Relaxed structures from a DFT study of these cases:
- rutile TiO2 with 1 Nd for Ti and 1 F for O in 8 formula units; lowest arrangement found, stress-free
- anatase TiO2 with 1 Nd for Ti and 1 F for O in 8 formula units; lowest arrangement found, stress-free
- α-PbO2-type TiO2 with 1 Nd for Ti and 1 F for O in 8 formula units; lowest arrangement found, stress-free

They can include metastable forms, forms that only their symmetry keeps from distorting, and reference structures, such as a clean host or a free molecule. Many lattices were held, and may come from another functional. Learned potentials proposed many of the starting structures, and made any amorphous part.

A crystal, started in the rutile structure (NdTi7O15F), loosely relaxed in PBEsol with the lattice free:
{"group": "Cm", "cell": {"a": 13.97, "b": 6.423, "c": 7.268, "beta": 119.89}, "sites": [["F", "2a", 0.4884, 0, 0.1643], ["Nd", "2a", 0.2573, 0, 0.2411], ["O", "2a", 0.0081, 0.5, 0.8292], ["O", "2a", 0.0109, 0, 0.3468], ["O", "2a", 0.0131, 0, 0.7113], ["O", "2a", 0.2441, 0.5, 0.4394], ["O", "2a", 0.253, 0, 0.5743], ["O", "2a", 0.2566, 0, 0.9232], ["O", "2a", 0.2596, 0.5, 0.1151], ["O", "4b", 0.1017, 0.2089, 0.107], ["O", "4b", 0.1361, 0.3074, 0.6453], ["O", "4b", 0.3721, 0.3072, 0.8543], ["O", "4b", 0.4085, 0.2055, 0.4352], ["Ti", "2a", 0.0149, 0.5, 0.5906], ["Ti", "2a", 0.1323, 0.5, 0.1337], ["Ti", "2a", 0.1324, 0, 0.6206], ["Ti", "2a", 0.251, 0.5, 0.6935], ["Ti", "2a", 0.367, 0, 0.8604], ["Ti", "2a", 0.3922, 0.5, 0.3828], ["Ti", "2a", 0.4965, 0.5, 0.942]]}

A crystal, started in the rutile structure (NdTi7O15F), loosely relaxed in PBEsol with the lattice free:
{"group": "Cm", "cell": {"a": 9.822, "b": 11.866, "c": 6.397, "beta": 130.12}, "sites": [["F", "2a", 0.4229, 0, 0.8046], ["Nd", "2a", 0.0643, 0, 0.3965], ["O", "2a", 0.266, 0.5, 0.1392], ["O", "2a", 0.3134, 0, 0.1713], ["O", "2a", 0.4924, 0.5, 0.9288], ["O", "4b", 0.1066, 0.3819, 0.674], ["O", "4b", 0.1263, 0.3811, 0.3133], ["O", "4b", 0.1276, 0.1438, 0.7015], ["O", "4b", 0.1652, 0.1579, 0.3337], ["O", "4b", 0.2858, 0.2648, 0.1427], ["O", "4b", 0.4405, 0.2577, 0.8297], ["Ti", "2a", 0.0544, 0.5, 0.4263], ["Ti", "4b", 0.1239, 0.3704, 0.0005], ["Ti", "4b", 0.1356, 0.1286, 0.0059], ["Ti", "4b", 0.1974, 0.2605, 0.582]]}

A crystal, started in the rutile structure (NdTi7O15F), loosely relaxed in PBEsol with the lattice free:
{"group": "Imm2", "cell": {"a": 6.47, "b": 11.938, "c": 7.371}, "sites": [["F", "2a", 0, 0, 0.6498], ["Nd", "2b", 0, 0.5, 0.0485], ["O", "2a", 0, 0, 0.318], ["O", "2b", 0, 0.5, 0.3551], ["O", "2b", 0, 0.5, 0.6951], ["O", "4d", 0, 0.2441, 0.685], ["O", "4d", 0, 0.2662, 0.3364], ["O", "8e", 0.1902, 0.1181, 0.0097], ["O", "8e", 0.2015, 0.3476, 0.9834], ["Ti", "2a", 0, 0, 0.0703], ["Ti", "4d", 0, 0.1441, 0.4708], ["Ti", "4d", 0, 0.2389, 0.9335], ["Ti", "4d", 0, 0.3824, 0.5228]]}

A crystal, started in the rutile structure (1 F, 1 Nd, 15 O and 7 Ti atoms), relaxed in PBEsol with the lattice free:
24
Lattice="5.3049 5.3466 -0.0119 4.5016 -4.5385 0.0048 -4.8991 -0.3936 -5.9138" pbc="T T T"
Ti 4.546 -0.033 -5.803
F 1.69 1.888 -5.75
O -1.21 3.192 -5.833
O -1.112 0.736 -4.834
O 0.893 -0.889 -4.667
Ti 2.112 -2.348 -4.556
O 4.058 1.262 -4.386
O 1.348 4.145 -4.382
Ti 2.87 2.865 -4.313
O 1.185 -3.208 -2.985
Nd 0.139 0.519 -2.953
Ti 5.27 0.799 -2.977
O 1.908 1.923 -2.993
O 3.714 3.682 -2.984
O 3.22 -1.825 -2.934
O 5.866 -0.37 -1.569
O 4.057 1.243 -1.559
Ti 2.234 -2.276 -1.476
Ti 2.715 2.707 -1.504
O 0.872 -0.938 -1.243
O 3.331 -3.805 -1.087
O 6.226 -2.635 -0.185
O 3.295 -1.346 -0.081
Ti 4.574 -0.026 -0.133

A crystal, started in the rutile structure (1 F, 1 Nd, 15 O and 7 Ti atoms), relaxed in r2SCAN+rVV10 with the lattice free:
24
Lattice="5.2047 5.2284 -0.0086 4.5202 -4.541 0.0051 -4.8605 -0.3352 -5.9753" pbc="T T T"
Ti 4.534 -0.048 -5.861
O -1.236 3.182 -5.905
F 1.629 1.808 -5.81
O -1.105 0.764 -4.889
O 0.906 -0.895 -4.728
Ti 2.126 -2.338 -4.605
O 4.012 1.203 -4.423
O 1.29 4.071 -4.427
Ti 2.811 2.79 -4.349
O 1.223 -3.208 -3.02
O 3.212 -1.779 -2.959
Nd 0.088 0.457 -2.983
Ti 5.205 0.689 -3.005
O 1.865 1.856 -3.014
O 3.655 3.618 -3.024
O 5.831 -0.441 -1.581
O 4.017 1.191 -1.577
Ti 2.251 -2.259 -1.49
Ti 2.648 2.627 -1.51
O 0.884 -0.945 -1.246
O 3.352 -3.785 -1.092
O 6.19 -2.713 -0.181
O 3.292 -1.355 -0.07
Ti 4.564 -0.035 -0.133

A crystal, started in the rutile structure (1 F, 1 Nd, 15 O and 7 Ti atoms), relaxed in LDA with the lattice free:
24
Lattice="5.18 5.2161 -0.0146 4.473 -4.5045 0.0041 -4.8206 -0.3445 -5.8951" pbc="T T T"
Ti 4.503 -0.048 -5.786
O -1.209 3.148 -5.826
F 1.627 1.834 -5.742
O -1.11 0.739 -4.835
O 0.912 -0.865 -4.66
Ti 2.11 -2.324 -4.539
O 3.979 1.208 -4.375
O 1.302 4.065 -4.368
Ti 2.804 2.795 -4.301
O 1.19 -3.158 -2.974
Ti 5.164 0.723 -2.969
O 1.858 1.861 -2.989
O 3.648 3.611 -2.974
O 3.214 -1.813 -2.93
Nd 0.089 0.48 -2.944
O 5.793 -0.414 -1.572
O 3.979 1.186 -1.556
Ti 2.222 -2.252 -1.472
Ti 2.643 2.629 -1.494
O 0.884 -0.919 -1.233
O 3.298 -3.769 -1.072
O 6.125 -2.664 -0.182
O 3.268 -1.357 -0.074
Ti 4.534 -0.048 -0.136

A crystal, started in the columbite structure (1 F, 1 Nd, 15 O and 7 Ti atoms), loosely relaxed in PBEsol with the lattice free:
24
Lattice="0.0888 -0.0114 4.9586 4.6452 5.5345 0.0693 -4.7604 5.6301 -0.0944" pbc="T T T"
O -1.599 7.951 0.071
O -1.123 4.871 0.339
O -1.262 2.098 0.424
O 3.597 4.89 0.421
Ti -0.067 0.942 1.242
Nd -0.041 6.85 1.18
Ti 2.331 3.745 1.288
Ti -2.316 3.845 1.325
O 1.287 2.074 2.039
O 1.086 4.821 2.06
O -3.628 4.949 2.084
O 1.513 7.9 2.316
O -1.25 8.956 2.656
O -1.162 3.536 2.876
O 3.653 6.164 2.919
F -1.283 6.187 3.023
Ti -2.668 7.498 3.68
Ti 0.091 4.567 3.757
Ti 2.496 7.347 3.773
Ti 0.023 9.995 3.752
O 1.181 6.151 4.281
O 1.201 3.383 4.55
O -3.672 6.182 4.469
O 1.203 8.922 4.755

A crystal, started in the columbite structure (1 F, 1 Nd, 15 O and 7 Ti atoms), loosely relaxed in PBEsol with the lattice free:
24
Lattice="-0.0825 -0.0129 4.9785 4.6562 5.5251 -0.0904 -4.7576 5.6092 0.0612" pbc="T T T"
O 3.851 5.002 0.083
O -1.256 2.106 0.298
O -1.139 4.894 0.415
O -1.365 7.631 0.411
Ti 0.024 0.974 1.102
Ti -0.046 6.569 1.101
Ti -2.458 3.752 1.249
Nd 2.285 4.044 1.31
O 1.216 7.675 2.013
O 1.207 2.005 2.066
O -3.661 4.879 2.061
O 0.598 5.16 2.28
O 3.441 6.068 2.597
O -1.397 3.35 2.884
F -1.391 6.217 2.957
O -1.214 8.866 3.091
Ti 2.329 7.244 3.57
Ti 0.012 10.076 3.666
Ti -0.233 4.511 3.784
Ti -2.572 7.508 3.815
O 1.097 3.384 4.316
O 1.206 8.915 4.511
O -3.677 6.271 4.576
O 0.984 6.153 4.657

A crystal, started in the columbite structure (1 F, 1 Nd, 15 O and 7 Ti atoms), loosely relaxed in PBEsol with the lattice free:
24
Lattice="-0.0478 0.0004 4.9605 4.6957 5.5516 -0.0433 -4.7417 5.5895 0.0443" pbc="T T T"
O 3.918 5.095 0.12
O -1.303 2.132 0.34
O -1.131 4.891 0.512
F -1.29 7.633 0.453
Ti 0.018 1.009 1.059
Nd 2.313 4.066 1.182
Ti -2.429 3.75 1.271
Ti 0.023 6.472 1.402
O 1.261 2.044 2.005
O -3.664 4.897 2.05
O 1.215 7.709 2.128
O 0.801 5.133 2.369
O 3.505 6.163 2.643
O -1.405 3.375 2.9
O -1.224 6.254 2.948
O -1.259 8.948 3.134
Ti -2.495 7.404 3.581
Ti 2.346 7.223 3.669
Ti 0.086 10.083 3.655
Ti -0.251 4.527 3.833
O 1.032 3.36 4.335
O -3.595 6.287 4.542
O 1.24 8.952 4.567
O 1.078 6.132 4.795

A crystal, started in the columbite structure (1 F, 1 Nd, 15 O and 7 Ti atoms), loosely relaxed in PBEsol with the lattice free:
24
Lattice="-0.0736 0.0036 4.9803 4.6757 5.54 -0.0636 -4.6948 5.5554 0.072" pbc="T T T"
O -0.791 5.102 0.174
O -1.255 2.102 0.415
O -1.276 7.681 0.388
O 3.639 4.856 0.521
Ti 0.053 6.554 1.118
Nd -2.382 4.058 1.23
Ti -0.137 1.067 1.28
Ti 2.232 3.654 1.271
O 1.061 4.874 2.015
O 1.24 7.609 2.046
O 1.242 2.12 2.128
F -3.838 5.144 2.49
O -1.19 6.152 2.735
O 3.517 6.202 2.881
O -1.406 8.926 2.97
O -1.19 3.377 3.108
Ti 2.273 7.372 3.622
Ti 0.077 4.545 3.678
Ti -2.355 7.218 3.789
Ti -0.314 10.087 3.938
O 1.022 8.939 4.308
O 1.128 6.267 4.535
O 1.263 3.396 4.592
O -3.64 6.134 4.861

A crystal, started in the columbite structure (1 F, 1 Nd, 15 O and 7 Ti atoms), loosely relaxed in PBEsol with the lattice free:
24
Lattice="0.1591 0.1048 4.9992 4.9161 5.58 0.2585 -4.6689 5.3685 -0.0308" pbc="T T T"
O -1.195 2.014 0.54
O -1.048 4.738 0.507
O 3.966 5.008 0.651
Ti 2.273 4.133 0.874
Ti -2.148 3.576 1.335
Nd 0.091 6.837 1.279
Ti 0.079 0.949 1.388
O 1.373 2.054 2.077
O -3.507 4.674 2.184
O 1.179 4.8 2.22
F -1.219 8.713 2.494
O 1.777 7.628 2.637
O -1.118 3.373 2.998
O -0.909 6.185 3.275
O 4.078 6.156 3.253
Ti 0.038 4.573 3.716
Ti -2.285 7.398 3.679
Ti 2.775 7.286 4.075
Ti 0.688 10.229 4.201
O 1.249 3.428 4.584
O -3.313 6.052 4.647
O 1.754 5.885 4.816
O -1.209 8.141 5.004
O 1.651 8.782 5.076

A crystal, started in the columbite structure (1 F, 1 Nd, 15 O and 7 Ti atoms), relaxed in PBEsol with the lattice free:
24
Lattice="-0.1177 0.1146 4.9614 4.592 5.3991 0.0182 -4.797 5.5722 0.2344" pbc="T T T"
O -1.192 5.102 0.305
F -1.146 2.079 0.438
O -3.755 5.53 0.426
O 3.327 4.863 0.497
O -1.048 7.976 0.495
Ti -0.047 6.573 1.233
Ti 2.063 3.716 1.316
Ti -2.623 4.166 1.42
Ti -0.145 0.738 1.507
O 1.149 2.076 1.75
O 0.977 4.944 2.078
O 1.207 7.752 2.167
O -1.087 6.206 2.666
O -3.829 5.012 2.757
O -1.418 3.625 2.878
O 3.531 6.23 3.142
O -1.583 9.049 3.064
Ti -0.122 4.725 3.738
Ti 2.158 7.415 3.724
Nd -2.704 7.057 4.026
Ti -0.451 9.724 4.343
O 1.014 3.566 4.537
O 0.899 6.291 4.517
O 1.229 8.823 4.802

A crystal, started in the columbite structure (1 F, 1 Nd, 15 O and 7 Ti atoms), loosely relaxed in r2SCAN+rVV10 with the lattice free:
24
Lattice="-0.1158 0.1087 4.9702 4.597 5.4118 0.0133 -4.7807 5.5669 0.2269" pbc="T T T"
O -1.178 5.094 0.296
F -1.15 2.09 0.443
O -3.743 5.527 0.422
O 3.324 4.885 0.496
O -1.043 7.983 0.5
Ti -0.029 6.584 1.231
Ti 2.075 3.717 1.309
Ti -2.599 4.16 1.411
Ti -0.143 0.741 1.506
O 1.144 2.084 1.751
O 0.995 4.948 2.077
O 1.223 7.752 2.163
O -3.808 5.006 2.75
O -1.079 6.196 2.656
O -1.398 3.608 2.874
O -1.554 9.045 3.058
O 3.55 6.234 3.15
Ti -0.113 4.72 3.731
Ti 2.168 7.417 3.729
Nd -2.697 7.052 4.025
Ti -0.435 9.736 4.331
O 1.019 3.567 4.543
O 0.909 6.293 4.52
O 1.239 8.824 4.798

A crystal, started in the columbite structure (1 F, 1 Nd, 15 O and 7 Ti atoms), loosely relaxed in LDA with the lattice free:
24
Lattice="-0.1162 0.1144 4.9296 4.5651 5.3447 0.0199 -4.7271 5.4806 0.2351" pbc="T T T"
O -1.161 5.025 0.293
O -3.694 5.441 0.447
F -1.14 2.084 0.454
O 3.297 4.85 0.501
O -1.027 7.893 0.508
Ti -0.015 6.484 1.218
Ti 2.075 3.659 1.293
Ti -2.57 4.09 1.405
Ti -0.15 0.734 1.505
O 1.133 2.059 1.741
O 0.992 4.888 2.061
O 1.23 7.647 2.149
O -1.069 6.105 2.633
O -3.76 4.928 2.749
O -1.381 3.546 2.863
O -1.526 8.912 3.041
O 3.546 6.129 3.169
Ti -0.1 4.663 3.697
Ti 2.166 7.331 3.712
Nd -2.657 6.946 4.004
Ti -0.424 9.628 4.306
O 1.03 3.517 4.504
O 0.9 6.211 4.484
O 1.238 8.708 4.765
